Relaxed structures from a DFT study of Au on Si's site at the Lomer edge dislocation in Si (Fd-3m)

They can include metastable forms and reference structures, such as a clean host or a free molecule. Learned potentials proposed many of the starting structures, and made any amorphous part.

The defect in the dipole's cell (AuSi559, charge -1), relaxed in r2SCAN:
560
Lattice="19.118 -19.3038 -1.9265 19.1181 19.3038 1.9234 0 0 15.3992" pbc="T T T"
Si 19.198 -17.247 -0.002
Si 21.215 -15.864 -0.002
Si 17.387 -15.841 -0.002
Si 15.895 -11.676 -0.002
Si 19.629 -11.734 -0.003
Si 23.469 -11.726 -0.003
Si 12.122 -11.562 -0.002
Si 25.449 -10.361 -0.003
Si 14.045 -10.296 -0.002
Si 17.784 -10.312 -0.002
Si 21.552 -10.337 -0.003
Si 8.273 -6.478 -0.001
Si 12.114 -6.476 -0.002
Si 15.83 -6.305 -0.002
Si 19.546 -6.169 -0.003
Si 23.409 -6.142 -0.004
Si 27.361 -6.023 -0.003
Si 31.283 -6.04 -0.003
Si 10.193 -5.242 -0.001
Si 6.491 -5.027 -0.001
Si 13.897 -5.025 -0.002
Si 17.582 -4.807 -0.003
Si 21.411 -4.771 -0.004
Si 25.303 -4.715 -0.004
Si 33.343 -4.74 -0.002
Si 29.335 -4.573 -0.003
Si 9.003 -1.246 -0.001
Si 11.385 -1.246 0
Si 5.411 -0.766 0
Si 14.976 -0.762 -0.002
Si 1.542 -0.709 0
Si 18.852 -0.687 -0.003
Si 26.746 -0.659 -0.002
Si 35.908 -0.666 -0.003
Si 22.735 -0.531 -0.012
Si 31.967 -0.549 -0.003
Si 18.85 -18.591 1.923
Si 17.578 -14.483 1.922
Si 21.394 -14.492 1.922
Si 19.53 -13.103 1.922
Si 23.395 -13.13 1.922
Si 15.825 -12.988 1.924
Si 10.189 -9.023 1.921
Si 14.05 -9.01 1.922
Si 17.789 -8.972 1.921
Si 21.556 -8.943 1.92
Si 25.451 -8.923 1.921
Si 29.314 -8.923 1.922
Si 8.26 -7.754 1.924
Si 12.12 -7.754 1.922
Si 15.893 -7.62 1.922
Si 23.473 -7.553 1.918
Si 19.634 -7.546 1.918
Si 27.38 -7.474 1.92
Si 10.195 -3.995 1.924
Si 6.584 -3.725 1.925
Si 13.806 -3.723 1.924
Si 17.397 -3.447 1.92
Si 21.249 -3.373 1.903
Si 25.2 -3.308 1.917
Si 33.473 -3.342 1.923
Si 29.351 -3.14 1.949
Si 8.506 -2.48 1.924
Si 11.883 -2.48 1.924
Si 4.988 -2.1 1.925
Si 15.402 -2.097 1.923
Si 19.204 -2.033 1.918
Si 35.576 -2.021 1.922
Si 23.106 -1.934 1.897
Si 27.148 -1.921 1.928
Si 31.58 -1.902 1.925
Si 7.937 1.896 1.924
Si 12.443 1.896 1.924
Si 3.937 2.023 1.925
Si 16.44 2.028 1.925
Si 23.994 2.017 1.945
Si 20.292 2.082 1.933
Si 34.518 2.1 1.921
Si 27.609 2.443 1.899
Si 30.999 2.483 1.924
Si 10.19 3.112 1.924
Si 6.042 3.345 1.924
Si 14.335 3.345 1.925
Si 18.275 3.448 1.928
Si 25.64 3.624 1.903
Si 32.921 3.725 1.926
Si 29.287 3.974 1.919
Si 8.256 7.489 1.924
Si 12.129 7.486 1.924
Si 16.035 7.571 1.924
Si 19.874 7.561 1.922
Si 23.61 7.607 1.921
Si 27.368 7.721 1.917
Si 10.194 8.931 1.924
Si 14.058 8.935 1.924
Si 17.954 8.957 1.923
Si 21.725 8.976 1.923
Si 25.452 8.997 1.922
Si 29.3 8.994 1.921
Si 23.682 12.989 1.923
Si 16.114 13.137 1.924
Si 19.979 13.106 1.924
Si 18.117 14.497 1.924
Si 21.931 14.485 1.923
Si 22.112 3.476 1.96
Si 19.198 -17.246 3.848
Si 21.215 -15.863 3.847
Si 17.388 -15.839 3.848
Si 15.896 -11.675 3.848
Si 19.629 -11.733 3.846
Si 23.469 -11.726 3.846
Si 12.122 -11.562 3.846
Si 25.449 -10.36 3.845
Si 14.045 -10.296 3.847
Si 17.785 -10.311 3.846
Si 21.552 -10.336 3.845
Si 8.274 -6.479 3.849
Si 12.112 -6.48 3.849
Si 15.83 -6.306 3.846
Si 19.546 -6.168 3.836
Si 23.404 -6.149 3.842
Si 27.357 -6.028 3.846
Si 10.193 -5.242 3.849
Si 6.492 -5.027 3.849
Si 13.896 -5.027 3.848
Si 17.581 -4.807 3.844
Si 21.412 -4.77 3.83
Si 25.295 -4.721 3.837
Si 33.343 -4.74 3.848
Si 9.002 -1.246 3.849
Si 11.384 -1.247 3.849
Si 5.41 -0.766 3.85
Si 14.975 -0.764 3.848
Si 1.541 -0.709 3.85
Si 18.849 -0.699 3.849
Si 35.905 -0.665 3.847
Si 26.665 -0.546 3.83
Si 31.963 -0.543 3.847
Si 7.545 0.544 3.849
Si 12.839 0.545 3.849
Si 3.604 0.669 3.85
Si 16.78 0.672 3.848
Si 20.658 0.721 3.845
Si 34.096 0.767 3.847
Si 28.118 1.242 3.843
Si 30.501 1.244 3.846
Si 10.19 4.574 3.849
Si 6.168 4.744 3.849
Si 14.212 4.743 3.85
Si 25.591 4.973 3.82
Si 33.016 5.027 3.849
Si 29.303 5.227 3.841
Si 8.229 6.04 3.848
Si 12.152 6.038 3.849
Si 23.68 6.293 3.846
Si 27.368 6.441 3.839
Si 31.223 6.465 3.845
Si 17.955 10.348 3.848
Si 21.725 10.314 3.847
Si 25.456 10.285 3.846
Si 14.06 10.368 3.849
Si 16.039 11.735 3.849
Si 19.881 11.738 3.849
Si 23.614 11.675 3.847
Si 12.138 11.818 3.85
Si 22.12 15.842 3.849
Si 18.297 15.868 3.849
Si 20.313 17.25 3.848
Si 31.289 -6.05 3.857
Si 29.34 -4.594 3.858
Si 22.732 -0.648 3.859
Si 24.526 0.803 3.88
Si 18.102 4.816 3.852
Si 21.899 4.834 3.863
Si 16.103 6.171 3.851
Si 19.96 6.212 3.86
Si 18.849 -18.591 5.773
Si 17.579 -14.482 5.773
Si 21.394 -14.491 5.772
Si 19.531 -13.101 5.772
Si 23.395 -13.13 5.771
Si 15.826 -12.988 5.774
Si 10.186 -9.029 5.775
Si 14.048 -9.011 5.773
Si 17.789 -8.971 5.768
Si 21.554 -8.944 5.769
Si 25.45 -8.925 5.771
Si 29.313 -8.923 5.772
Si 8.261 -7.754 5.775
Si 12.118 -7.758 5.774
Si 15.892 -7.621 5.771
Si 23.471 -7.556 5.768
Si 19.634 -7.544 5.763
Si 27.377 -7.476 5.77
Si 10.192 -3.996 5.774
Si 6.583 -3.725 5.775
Si 13.803 -3.725 5.774
Si 17.39 -3.455 5.771
Si 21.218 -3.427 5.772
Si 25.168 -3.335 5.769
Si 33.465 -3.341 5.773
Si 29.317 -3.114 5.77
Si 8.504 -2.48 5.774
Si 11.881 -2.481 5.774
Si 4.987 -2.101 5.775
Si 15.399 -2.099 5.772
Si 19.198 -2.047 5.771
Si 23.058 -2.015 5.772
Si 35.571 -2.019 5.772
Si 27.061 -1.885 5.763
Si 31.57 -1.894 5.772
Si 7.937 1.896 5.774
Si 12.446 1.895 5.774
Si 3.937 2.023 5.774
Si 16.447 2.024 5.774
Si 20.306 2.058 5.773
Si 24.095 2.094 5.802
Si 34.52 2.102 5.771
Si 27.617 2.474 5.769
Si 30.999 2.477 5.771
Si 10.191 3.112 5.774
Si 6.042 3.345 5.774
Si 14.34 3.343 5.774
Si 18.288 3.44 5.773
Si 22.113 3.467 5.779
Si 25.692 3.716 5.774
Si 32.921 3.724 5.773
Si 29.306 3.989 5.772
Si 8.256 7.489 5.773
Si 12.128 7.486 5.774
Si 16.034 7.572 5.776
Si 19.867 7.575 5.779
Si 23.615 7.612 5.769
Si 27.371 7.727 5.764
Si 10.193 8.931 5.773
Si 14.057 8.935 5.775
Si 17.948 8.965 5.778
Si 21.726 8.978 5.772
Si 25.455 9.002 5.772
Si 29.302 8.998 5.768
Si 23.682 12.989 5.773
Si 16.114 13.138 5.774
Si 19.979 13.106 5.774
Si 18.117 14.496 5.774
Si 21.931 14.484 5.773
Si 19.198 -17.246 7.698
Si 21.215 -15.863 7.697
Si 17.389 -15.839 7.698
Si 15.898 -11.671 7.698
Si 19.629 -11.732 7.697
Si 23.468 -11.726 7.696
Si 12.123 -11.562 7.702
Si 25.447 -10.361 7.696
Si 14.046 -10.294 7.7
Si 17.788 -10.305 7.697
Si 21.551 -10.335 7.696
Si 8.272 -6.479 7.7
Si 12.11 -6.48 7.699
Si 15.826 -6.309 7.698
Si 19.532 -6.188 7.696
Si 23.4 -6.157 7.696
Si 27.353 -6.03 7.696
Si 31.278 -6.036 7.697
Si 10.192 -5.242 7.699
Si 6.491 -5.027 7.7
Si 13.893 -5.028 7.698
Si 17.577 -4.812 7.697
Si 21.395 -4.801 7.696
Si 25.292 -4.731 7.696
Si 33.339 -4.738 7.698
Si 29.318 -4.569 7.697
Si 9.002 -1.246 7.699
Si 11.384 -1.247 7.699
Si 5.41 -0.766 7.699
Si 14.975 -0.765 7.697
Si 1.54 -0.709 7.699
Si 18.849 -0.706 7.697
Si 22.728 -0.662 7.695
Si 35.904 -0.665 7.697
Si 26.67 -0.548 7.698
Si 31.96 -0.543 7.697
Si 7.545 0.544 7.699
Si 12.839 0.544 7.698
Si 3.604 0.669 7.699
Si 16.782 0.669 7.697
Si 20.659 0.714 7.696
Si 24.537 0.767 7.699
Si 34.095 0.768 7.697
Si 28.119 1.247 7.698
Si 30.502 1.246 7.698
Si 10.191 4.574 7.698
Si 6.168 4.744 7.698
Si 14.214 4.742 7.698
Si 18.109 4.809 7.697
Si 21.918 4.822 7.699
Si 25.608 5.018 7.7
Si 33.017 5.026 7.698
Si 29.31 5.234 7.698
Si 8.229 6.04 7.698
Si 12.153 6.037 7.698
Si 16.108 6.167 7.698
Si 19.969 6.203 7.699
Si 23.68 6.306 7.699
Si 27.388 6.468 7.699
Si 31.229 6.47 7.697
Si 21.727 10.313 7.699
Si 25.457 10.285 7.699
Si 14.061 10.366 7.703
Si 17.951 10.356 7.7
Si 16.036 11.739 7.7
Si 19.883 11.738 7.699
Si 23.615 11.676 7.698
Si 12.14 11.813 7.704
Si 22.118 15.842 7.699
Si 18.293 15.868 7.699
Si 20.31 17.25 7.698
Si 18.85 -18.591 9.623
Si 17.578 -14.482 9.623
Si 21.394 -14.491 9.622
Si 19.53 -13.101 9.622
Si 23.394 -13.13 9.622
Si 15.827 -12.986 9.622
Si 10.189 -9.024 9.629
Si 14.05 -9.01 9.625
Si 17.789 -8.972 9.627
Si 21.554 -8.944 9.623
Si 25.45 -8.926 9.622
Si 29.313 -8.924 9.621
Si 8.26 -7.754 9.626
Si 12.12 -7.754 9.626
Si 15.893 -7.62 9.625
Si 23.471 -7.556 9.624
Si 19.634 -7.545 9.629
Si 27.378 -7.477 9.622
Si 10.193 -3.995 9.624
Si 6.583 -3.725 9.624
Si 13.804 -3.725 9.623
Si 17.389 -3.456 9.622
Si 21.217 -3.428 9.62
Si 25.168 -3.335 9.622
Si 33.464 -3.34 9.623
Si 29.317 -3.114 9.624
Si 8.504 -2.48 9.624
Si 11.881 -2.481 9.624
Si 4.987 -2.1 9.625
Si 15.399 -2.099 9.622
Si 19.197 -2.048 9.622
Si 23.057 -2.016 9.617
Si 35.571 -2.019 9.622
Si 27.061 -1.886 9.632
Si 31.569 -1.894 9.623
Si 7.937 1.896 9.623
Si 12.445 1.895 9.623
Si 3.937 2.023 9.624
Si 16.447 2.024 9.622
Si 20.306 2.058 9.619
Si 24.095 2.093 9.597
Si 34.52 2.102 9.622
Si 27.617 2.473 9.627
Si 30.999 2.477 9.625
Si 10.191 3.112 9.623
Si 6.042 3.345 9.623
Si 14.339 3.343 9.623
Si 18.287 3.44 9.622
Si 22.113 3.466 9.619
Si 25.692 3.715 9.625
Si 32.921 3.724 9.623
Si 29.306 3.989 9.625
Si 8.255 7.488 9.623
Si 12.128 7.485 9.623
Si 16.036 7.569 9.622
Si 19.868 7.574 9.619
Si 23.615 7.611 9.628
Si 27.37 7.725 9.636
Si 10.192 8.929 9.623
Si 14.06 8.929 9.622
Si 17.949 8.964 9.62
Si 21.726 8.977 9.625
Si 25.455 9.002 9.625
Si 29.302 8.997 9.629
Si 23.681 12.989 9.624
Si 16.111 13.139 9.625
Si 19.978 13.106 9.624
Si 18.115 14.497 9.624
Si 21.93 14.485 9.624
Si 19.198 -17.246 11.548
Si 21.215 -15.863 11.547
Si 17.387 -15.84 11.548
Si 15.895 -11.676 11.549
Si 19.629 -11.733 11.548
Si 23.469 -11.726 11.547
Si 25.449 -10.361 11.548
Si 14.046 -10.295 11.549
Si 17.784 -10.311 11.55
Si 21.552 -10.337 11.548
Si 12.114 -6.476 11.55
Si 15.83 -6.305 11.55
Si 23.404 -6.15 11.549
Si 31.289 -6.051 11.536
Si 27.357 -6.029 11.546
Si 10.193 -5.242 11.549
Si 6.491 -5.027 11.55
Si 13.897 -5.025 11.549
Si 33.343 -4.741 11.546
Si 29.34 -4.594 11.536
Si 9.002 -1.246 11.548
Si 11.384 -1.246 11.549
Si 5.41 -0.766 11.549
Si 14.975 -0.764 11.547
Si 1.541 -0.708 11.549
Si 18.848 -0.7 11.545
Si 22.73 -0.65 11.529
Si 35.905 -0.665 11.547
Si 31.963 -0.543 11.548
Si 7.545 0.544 11.549
Si 12.838 0.545 11.548
Si 3.604 0.669 11.549
Si 16.78 0.672 11.547
Si 20.656 0.721 11.547
Si 24.525 0.799 11.518
Si 34.096 0.768 11.546
Si 10.19 4.574 11.548
Si 6.167 4.744 11.548
Si 14.212 4.742 11.547
Si 18.102 4.815 11.544
Si 21.9 4.833 11.535
Si 33.017 5.028 11.546
Si 8.229 6.04 11.548
Si 12.152 6.037 11.548
Si 16.104 6.17 11.547
Si 19.96 6.211 11.538
Si 31.224 6.465 11.55
Si 17.955 10.347 11.549
Si 21.725 10.314 11.55
Si 14.062 10.364 11.544
Si 16.039 11.734 11.548
Si 19.882 11.738 11.549
Si 23.614 11.675 11.549
Si 12.141 11.812 11.542
Si 22.118 15.842 11.548
Si 18.293 15.868 11.548
Si 20.31 17.251 11.548
Si 12.122 -11.562 11.551
Si 8.273 -6.478 11.55
Si 19.545 -6.17 11.556
Si 17.581 -4.807 11.55
Si 21.411 -4.773 11.56
Si 25.295 -4.722 11.554
Si 26.666 -0.548 11.565
Si 28.118 1.242 11.553
Si 30.501 1.244 11.551
Si 25.589 4.968 11.583
Si 29.303 5.226 11.555
Si 23.681 6.292 11.552
Si 27.367 6.438 11.561
Si 25.456 10.285 11.551
Si 29.35 -3.141 13.445
Si 22.111 3.474 13.438
Si 18.851 -18.592 13.473
Si 17.578 -14.483 13.472
Si 21.394 -14.492 13.472
Si 19.53 -13.103 13.472
Si 23.395 -13.13 13.472
Si 15.823 -12.99 13.473
Si 10.189 -9.024 13.474
Si 14.05 -9.01 13.473
Si 17.789 -8.972 13.474
Si 21.556 -8.943 13.473
Si 25.452 -8.923 13.472
Si 29.314 -8.923 13.471
Si 8.259 -7.755 13.474
Si 12.12 -7.754 13.474
Si 15.893 -7.62 13.474
Si 23.473 -7.553 13.474
Si 19.634 -7.546 13.475
Si 27.38 -7.474 13.473
Si 10.194 -3.995 13.474
Si 6.584 -3.724 13.474
Si 13.807 -3.722 13.473
Si 17.397 -3.447 13.474
Si 21.246 -3.377 13.486
Si 25.2 -3.309 13.474
Si 33.473 -3.342 13.471
Si 8.506 -2.48 13.474
Si 11.883 -2.48 13.474
Si 4.988 -2.1 13.474
Si 15.402 -2.095 13.473
Si 19.204 -2.033 13.475
Si 35.576 -2.021 13.471
Si 23.103 -1.941 13.488
Si 27.148 -1.922 13.468
Si 31.58 -1.901 13.469
Si 7.937 1.896 13.473
Si 12.443 1.896 13.473
Si 3.937 2.023 13.474
Si 16.439 2.027 13.471
Si 23.989 2.007 13.456
Si 20.29 2.082 13.459
Si 34.517 2.101 13.472
Si 27.609 2.442 13.497
Si 30.999 2.483 13.472
Si 10.189 3.112 13.473
Si 6.042 3.345 13.473
Si 14.335 3.345 13.473
Si 18.274 3.448 13.468
Si 25.637 3.616 13.502
Si 32.921 3.726 13.469
Si 29.286 3.974 13.477
Si 8.256 7.489 13.473
Si 12.129 7.485 13.473
Si 16.035 7.57 13.473
Si 19.875 7.561 13.475
Si 23.61 7.607 13.477
Si 27.368 7.721 13.48
Si 10.194 8.93 13.473
Si 14.058 8.934 13.472
Si 17.954 8.956 13.475
Si 21.725 8.975 13.474
Si 25.452 8.997 13.475
Si 29.3 8.994 13.475
Si 23.682 12.989 13.473
Si 16.114 13.137 13.473
Si 19.979 13.106 13.473
Si 18.116 14.496 13.473
Si 21.93 14.485 13.473
Si 7.545 0.544 15.399
Si 12.839 0.546 15.398
Si 3.605 0.669 15.399
Si 16.779 0.678 15.398
Au 24.739 0.723 15.404
Si 20.647 0.76 15.395
Si 34.097 0.763 15.396
Si 28.14 1.181 15.398
Si 30.521 1.248 15.398
Si 10.19 4.574 15.398
Si 6.168 4.744 15.398
Si 14.213 4.743 15.398
Si 18.104 4.813 15.398
Si 21.923 4.795 15.398
Si 25.583 4.964 15.4
Si 33.014 5.024 15.397
Si 29.304 5.225 15.398
Si 8.23 6.04 15.398
Si 12.153 6.038 15.398
Si 16.105 6.17 15.398
Si 19.979 6.188 15.398
Si 23.676 6.287 15.398
Si 27.364 6.431 15.398
Si 31.223 6.464 15.397
Si 17.955 10.348 15.398
Si 21.724 10.313 15.398
Si 25.455 10.284 15.398
Si 14.06 10.368 15.398
Si 16.039 11.735 15.398
Si 19.881 11.737 15.398
Si 23.614 11.675 15.398
Si 12.138 11.818 15.397
Si 22.12 15.842 15.398
Si 18.297 15.868 15.398
Si 20.312 17.25 15.398
